Relaxed structures from a DFT study of an O vacancy holding one H in amorphous Ga-Zn oxide (Ga:Zn = 1:1)

They can include metastable forms and reference structures, such as a clean host or a free molecule. Learned potentials proposed many of the starting structures, and made any amorphous part.

A periodic cell (Ga36HO89Zn36, charge +1), relaxed in HSE06:
162
Lattice="12.6973 0 0 0 12.6973 0 0 0 12.6973" pbc="T T T"
O 8.061 1.109 0.105
Zn 7.15 7.248 0.1
O 0.215 12.035 0.05
O 0.456 7.257 0.194
O 5.462 0.94 0.312
Zn 6.645 2.518 0.424
Ga 0.596 5.515 0.872
O 7.403 11.332 0.925
Zn 12.012 8.77 1.188
O 3.118 11.501 1.228
O 8.049 8.495 1.374
O 10.342 12.483 1.407
Ga 8.492 0.053 1.536
Zn 4.129 0.547 1.521
Zn 10.054 4.605 1.512
O 5.884 6.275 1.469
Ga 11.305 1.486 1.644
Zn 1.229 11.64 1.726
O 2.993 8.198 1.808
O 0.416 1.613 2.008
Zn 1.897 2.849 2.027
O 1.906 4.774 1.999
O 11.853 5.299 2
Ga 7.01 9.858 2.006
O 7.018 3.368 2.145
O 0.505 9.904 2.185
O 8.688 5.771 2.335
O 10.274 2.865 2.383
Ga 6.921 5.165 2.506
Zn 4.645 7.452 2.518
O 10.839 7.895 2.485
O 5.392 9.262 2.521
Ga 9.049 7.573 2.626
O 3.351 1.864 2.704
Ga 1.706 8.775 2.946
Zn 3.97 10.5 2.857
O 7.884 0.661 3.139
Ga 11.815 6.573 3.291
O 4.75 12.25 3.321
O 0.881 7.191 3.443
Ga 2.057 5.72 3.543
Ga 7.324 2.338 3.626
O 7.715 10.526 3.556
O 11.196 0.903 3.836
O 1.824 12.35 3.761
Zn 0.442 1.054 3.898
O 3.678 6.4 4.019
Zn 6.57 12.082 3.95
Ga 3.459 0.707 4.12
Ga 10.367 2.561 4.186
O 6.41 5.245 4.264
O 2.569 9.77 4.261
O 8.716 7.923 4.42
O 5.903 2.169 4.764
O 8.664 3.064 4.778
Zn 10.508 12.091 4.754
O 11.403 6.141 4.975
Ga 8.203 9.597 5.031
Ga 1.462 11.035 5.014
O 1.355 5.033 5.078
O 1.542 1.962 5.191
O 12.357 11.015 5.218
Zn 5.377 3.912 5.333
Zn 7.879 5.045 5.385
O 11.574 3.182 5.489
O 9.75 10.472 5.509
Ga 0.745 3.48 5.774
H 5.907 7.339 5.811
Zn 10.037 7.334 5.762
O 6.76 11.868 5.843
O 3.857 0.604 5.888
Ga 3.654 6.5 5.855
O 9.606 0.53 6.134
Zn 0.327 6.583 6.125
O 5.09 7.714 6.16
Zn 5.694 0.803 6.261
Ga 11.319 10.028 6.375
O 9.142 5.755 6.501
Zn 10.781 4.704 6.574
O 4.219 4.897 6.622
O 7.343 9.194 6.622
O 2.158 7.201 6.657
O 11.584 8.28 6.715
Zn 2.228 1.052 6.809
Zn 8.123 2.634 6.76
Zn 10.987 1.585 6.92
O 6.767 4.05 6.913
O 1.869 11.588 6.857
Ga 8.188 12.337 6.891
Ga 5.547 9.416 7.003
O 9.879 3.095 7.528
O 12.642 0.958 7.619
O 7.169 1.14 7.566
O 1.018 3.64 7.576
Ga 3.469 10.68 7.6
O 11.897 5.945 7.687
O 11.46 10.983 7.919
Ga 5.55 4.906 8.012
Ga 0.315 11.91 8.007
O 9.379 7.883 8.227
Zn 8.405 6.146 8.252
O 8.469 11.192 8.258
Zn 2.835 3.598 8.384
Ga 2.399 7.745 8.392
Ga 8.233 9.343 8.461
O 2.334 9.545 8.527
O 2.624 1.586 8.638
O 6.522 6.344 8.56
Ga 11.234 7.571 8.561
O 4.312 11.755 8.856
Zn 0.416 2.289 8.961
O 6.283 9.163 8.994
O 3.963 7.074 9.107
Zn 0.137 5.136 9.154
Ga 9.706 3.326 9.326
O 4.48 4.176 9.329
Zn 7.013 1.234 9.515
O 1.291 6.927 9.611
Ga 3.707 0.561 9.731
O 8.906 4.923 9.673
Ga 5.657 7.486 9.717
O 12.12 8.891 9.737
Zn 11.012 10.487 9.78
O 0.544 11.654 9.823
O 11.514 3.429 9.859
O 1.766 4.326 9.942
Zn 5.664 10.804 9.937
O 8.791 1.9 9.979
O 5.198 1.579 10.077
Zn 1.229 9.815 10.107
O 11.254 6.442 10.207
O 9.097 9.682 10.197
Zn 8.716 11.601 10.178
Zn 2.905 5.918 10.361
O 6.982 12.2 10.561
O 0.719 1.827 10.856
Ga 4.801 3.155 10.92
Zn 12.68 7.462 11.034
O 10.411 12.068 11.023
Ga 9.753 5.773 11.064
Ga 0.971 0.072 11.247
O 2.814 12.506 11.216
Ga 1.784 3.256 11.418
O 5.781 7.222 11.481
Zn 9.541 1.217 11.586
Ga 11.604 3.351 11.723
O 2.32 9.532 11.67
O 5.148 10.835 11.832
O 8.871 7.057 11.945
Zn 9.486 8.816 11.855
O 3.371 2.848 12.023
O 5.98 3.987 12.013
O 3.115 6.088 12.223
Ga 3.366 10.949 12.173
O 10.249 4.486 12.272
Ga 6.359 12.236 12.321
O 0.459 4.091 12.409
O 11.115 1.809 12.515
Zn 4.957 5.617 12.481
O 10.93 9.745 12.649
Zn 2.53 7.869 12.675
Ga 11.125 11.557 12.663

A periodic cell (Ga36HO89Zn36, charge +1), relaxed in r2SCAN:
162
Lattice="12.6973 0 0 0 12.6973 0 0 0 12.6973" pbc="T T T"
Zn 4.74 5.495 0.089
Zn 6.919 7.225 0.182
Zn 2.58 7.653 0.186
O 10.629 9.811 0.201
Ga 4.112 10.4 0.219
O 0.44 7.223 0.263
Zn 3.69 0.859 0.462
Zn 6.791 2.583 0.46
O 7.606 11.45 0.691
Ga 0.63 5.474 0.934
Zn 11.946 8.755 1.132
O 3.177 11.739 1.057
O 7.967 8.501 1.263
O 10.49 12.608 1.256
Ga 8.646 0.133 1.424
Ga 11.423 1.595 1.422
O 5.205 9.621 1.526
Zn 1.378 11.455 1.495
Zn 10.055 4.668 1.567
O 5.799 6.235 1.644
Ga 6.987 10.004 1.679
O 0.491 1.655 1.888
Zn 2.048 2.817 2.076
O 1.876 4.72 2.122
O 11.842 5.348 2.076
O 2.991 7.862 2.056
O 0.579 9.811 2.068
O 7.099 3.377 2.179
O 10.338 2.842 2.298
O 8.659 5.856 2.329
O 3.464 1.62 2.354
O 10.729 7.986 2.51
Ga 6.952 5.146 2.602
Ga 8.928 7.69 2.617
Zn 4.652 7.275 2.893
O 7.884 0.667 3.007
Ga 1.7 8.725 3.007
Ga 11.701 6.66 3.33
O 7.684 10.402 3.319
Zn 4.439 9.9 3.431
O 4.91 11.747 3.443
Ga 3.586 0.305 3.62
Ga 7.442 2.347 3.637
O 0.786 7.216 3.612
Zn 0.511 0.984 3.744
Ga 1.968 5.709 3.653
O 1.817 12.218 3.672
O 11.29 0.751 3.849
Zn 6.73 12.037 3.841
H 5.24 8.492 3.918
Ga 10.436 2.381 4.089
O 3.652 6.092 4.212
O 6.386 5.202 4.332
O 8.332 7.989 4.403
O 2.577 9.649 4.36
O 8.806 2.92 4.73
Zn 10.757 11.908 4.893
O 6.196 2.279 4.997
O 11.114 6.415 5.021
Ga 1.514 10.989 5.03
O 1.443 1.996 5.102
O 1.055 5.049 5.084
Ga 8.119 9.823 5.051
Zn 7.147 6.625 5.296
O 11.445 3.228 5.441
O 12.426 10.903 5.445
O 3.922 0.55 5.466
O 9.932 10.138 5.466
Zn 5.599 4.004 5.609
Ga 0.578 3.443 5.749
O 7.212 11.422 5.66
Zn 9.728 7.505 5.823
Ga 3.797 6.388 6.009
Zn 0.314 6.615 6.041
O 9.749 0.406 6.094
Zn 5.616 0.765 6.146
Zn 10.402 4.828 6.242
O 5.413 7.291 6.2
O 8.674 5.962 6.39
Zn 2.438 1.108 6.494
Zn 7.94 2.724 6.537
Ga 11.468 9.663 6.547
O 2.284 7.064 6.711
O 1.806 11.721 6.822
Ga 8.289 12.343 6.829
Zn 10.817 1.785 6.865
O 4.155 4.715 6.897
O 7.646 8.896 6.928
O 12.631 8.298 7.02
O 7.107 1.03 7.347
O 9.651 3.263 7.416
O 6.729 4.073 7.433
O 0.986 3.586 7.537
O 11.685 5.695 7.526
O 12.366 1 7.621
Ga 6.134 8.148 7.612
O 10.187 8.349 7.588
Ga 0.116 11.977 7.82
Zn 8.031 5.532 8.08
O 11.529 10.751 8.08
O 8.639 11.261 8.218
Zn 2.861 3.7 8.261
Ga 8.862 9.452 8.253
O 2.762 1.676 8.351
Ga 5.387 4.926 8.357
Ga 11.623 7.325 8.417
Ga 2.118 7.713 8.39
Ga 2.697 11.118 8.352
O 4.302 11.884 8.701
Zn 0.671 2.096 8.814
O 6.284 6.552 8.76
Zn 0.099 4.854 8.875
O 2.44 9.439 8.884
O 5.679 9.101 9.123
Ga 9.687 3.391 9.238
Zn 7.085 1.292 9.328
O 0.698 6.957 9.327
O 3.603 6.98 9.311
O 1.204 11.824 9.418
Ga 3.809 0.755 9.607
O 4.351 4.29 9.71
O 8.772 4.923 9.694
O 8.865 1.875 9.811
O 11.429 3.646 9.833
Zn 5.61 10.907 9.842
O 5.297 1.782 9.886
O 1.706 4.287 9.904
Zn 11.222 10.282 9.939
Ga 5.171 7.586 10.087
O 9.291 9.59 10.078
Zn 8.813 11.562 10.135
O 10.924 6.969 10.17
O 7.073 12.267 10.342
Zn 2.922 5.664 10.515
O 0.722 1.776 10.702
Zn 1.672 9.763 10.697
O 12.566 9.396 10.876
Ga 9.554 5.994 10.968
O 10.499 12.05 10.95
Ga 1.209 0.052 11.109
Ga 4.833 3.052 11.146
Zn 12.551 7.475 11.124
O 3.034 0.178 11.177
Zn 9.647 1.191 11.414
Ga 1.676 3.206 11.405
Ga 11.46 3.648 11.677
O 8.438 7.204 11.688
O 5.369 10.995 11.744
O 5.35 7.202 11.795
Zn 9.338 8.833 11.935
O 2.942 9.305 11.998
O 3.259 2.783 12.145
Ga 6.526 12.441 12.145
O 5.917 4.05 12.195
O 10.214 4.856 12.283
O 11.088 2.022 12.352
O 0.399 4.115 12.399
O 2.87 5.812 12.397
O 0.322 11.958 12.526
Ga 11.208 11.512 12.585
O 5.521 1.17 12.672
O 8.156 1.196 12.683

A periodic cell (Ga36HO89Zn36, charge +1), relaxed in HSE06:
162
Lattice="12.6973 0 0 0 12.6973 0 0 0 12.6973" pbc="T T T"
O 5.524 1.116 0.023
O 8.153 1.197 0.002
Zn 4.763 5.505 0.073
Zn 6.942 7.22 0.174
Zn 2.563 7.638 0.213
O 10.64 9.813 0.202
Ga 4.122 10.378 0.226
O 0.433 7.204 0.267
Zn 3.685 0.838 0.457
Zn 6.754 2.561 0.469
O 7.619 11.439 0.695
Ga 0.603 5.459 0.94
Zn 11.938 8.752 1.15
O 3.176 11.712 1.056
O 7.968 8.492 1.276
O 10.483 12.616 1.266
Ga 8.637 0.133 1.429
Ga 11.418 1.599 1.415
Zn 1.374 11.402 1.415
O 5.222 9.633 1.538
Zn 10.046 4.663 1.559
O 5.808 6.23 1.635
Ga 7.002 9.996 1.683
O 0.472 1.667 1.9
Zn 2.037 2.814 2.085
O 1.859 4.723 2.122
O 11.828 5.341 2.084
O 2.999 7.901 2.069
O 0.572 9.807 2.086
O 7.08 3.372 2.188
O 3.448 1.609 2.345
O 10.341 2.837 2.299
O 8.653 5.85 2.333
O 10.726 7.969 2.516
Ga 6.949 5.141 2.597
Ga 8.928 7.679 2.619
Zn 4.651 7.26 2.887
O 7.865 0.661 3.005
Ga 1.693 8.724 3.023
Ga 11.699 6.651 3.335
O 7.699 10.398 3.317
Zn 4.428 9.9 3.435
O 4.898 11.745 3.483
Ga 3.583 0.312 3.624
Ga 7.452 2.342 3.635
O 0.784 7.206 3.595
Zn 0.511 0.974 3.744
Ga 1.96 5.702 3.656
O 1.826 12.225 3.712
Zn 6.729 12.016 3.845
O 11.289 0.75 3.874
H 5.243 8.488 3.924
Ga 10.448 2.384 4.084
O 3.638 6.092 4.21
O 6.377 5.232 4.319
O 8.344 7.992 4.403
O 2.55 9.642 4.381
O 8.818 2.906 4.721
Zn 10.754 11.922 4.927
O 6.231 2.304 5.016
O 11.121 6.418 5.024
Ga 8.153 9.824 5.041
O 1.442 2.015 5.088
O 1.053 5.051 5.087
Ga 1.535 11.002 5.059
Zn 7.152 6.637 5.297
O 3.938 0.624 5.449
O 11.444 3.233 5.438
O 9.975 10.12 5.444
Zn 5.597 4.027 5.589
O 12.459 11.002 5.605
Ga 0.574 3.446 5.747
O 7.242 11.399 5.656
Zn 9.73 7.495 5.829
Ga 3.795 6.412 5.998
Zn 0.313 6.618 6.045
O 9.733 0.399 6.123
Zn 5.61 0.813 6.165
Zn 10.404 4.827 6.247
O 5.41 7.311 6.197
O 8.676 5.958 6.39
Zn 2.438 1.118 6.478
Zn 7.937 2.724 6.531
Ga 11.455 9.662 6.586
O 2.29 7.086 6.708
O 1.877 11.736 6.816
Ga 8.272 12.335 6.844
Zn 10.816 1.783 6.862
O 4.151 4.738 6.879
O 7.667 8.88 6.937
O 12.631 8.306 7.018
O 7.102 1.023 7.362
O 9.647 3.258 7.422
O 6.718 4.082 7.422
O 0.984 3.572 7.532
O 11.698 5.7 7.522
O 12.383 0.982 7.566
Ga 6.138 8.163 7.602
O 10.198 8.346 7.593
Ga 0.11 11.945 7.698
Zn 8.017 5.53 8.077
O 11.515 10.757 8.101
O 8.623 11.243 8.22
O 2.78 1.684 8.347
Zn 2.854 3.708 8.257
Ga 5.378 4.945 8.328
Ga 8.873 9.442 8.262
Ga 11.64 7.321 8.419
Ga 2.122 7.73 8.384
Ga 2.686 11.141 8.379
O 6.278 6.56 8.738
O 4.294 11.892 8.728
Zn 0.7 2.04 8.774
Zn 0.082 4.824 8.869
O 2.445 9.452 8.885
O 5.683 9.1 9.114
Ga 9.673 3.393 9.24
Zn 7.077 1.285 9.348
O 0.708 6.975 9.322
O 3.603 6.998 9.309
O 1.175 11.847 9.369
Ga 3.802 0.762 9.624
O 4.35 4.306 9.678
O 8.777 4.934 9.687
O 8.851 1.891 9.826
O 11.408 3.653 9.836
Zn 5.604 10.906 9.845
O 5.288 1.782 9.911
O 1.704 4.299 9.895
Zn 11.245 10.318 9.958
Ga 5.178 7.586 10.07
O 9.303 9.588 10.076
Zn 8.805 11.546 10.132
O 10.936 6.955 10.163
O 7.071 12.261 10.36
Zn 2.907 5.682 10.503
O 0.712 1.782 10.674
Zn 1.689 9.733 10.699
O 12.578 9.397 10.882
Ga 9.569 5.984 10.964
O 10.473 12.052 10.971
Ga 1.177 0.051 11.065
Ga 4.814 3.091 11.112
Zn 12.551 7.48 11.121
O 2.998 0.168 11.167
Zn 9.631 1.2 11.426
Ga 1.668 3.205 11.38
Ga 11.463 3.64 11.671
O 8.479 7.194 11.708
O 5.371 10.971 11.748
O 5.39 7.193 11.766
Zn 9.355 8.837 11.92
O 2.938 9.29 12.021
O 3.253 2.775 12.097
O 5.908 4.032 12.186
Ga 6.522 12.411 12.159
O 11.092 2.02 12.35
O 10.22 4.844 12.278
O 0.401 4.114 12.387
O 2.896 5.819 12.382
O 0.303 11.961 12.495
Ga 11.19 11.522 12.597
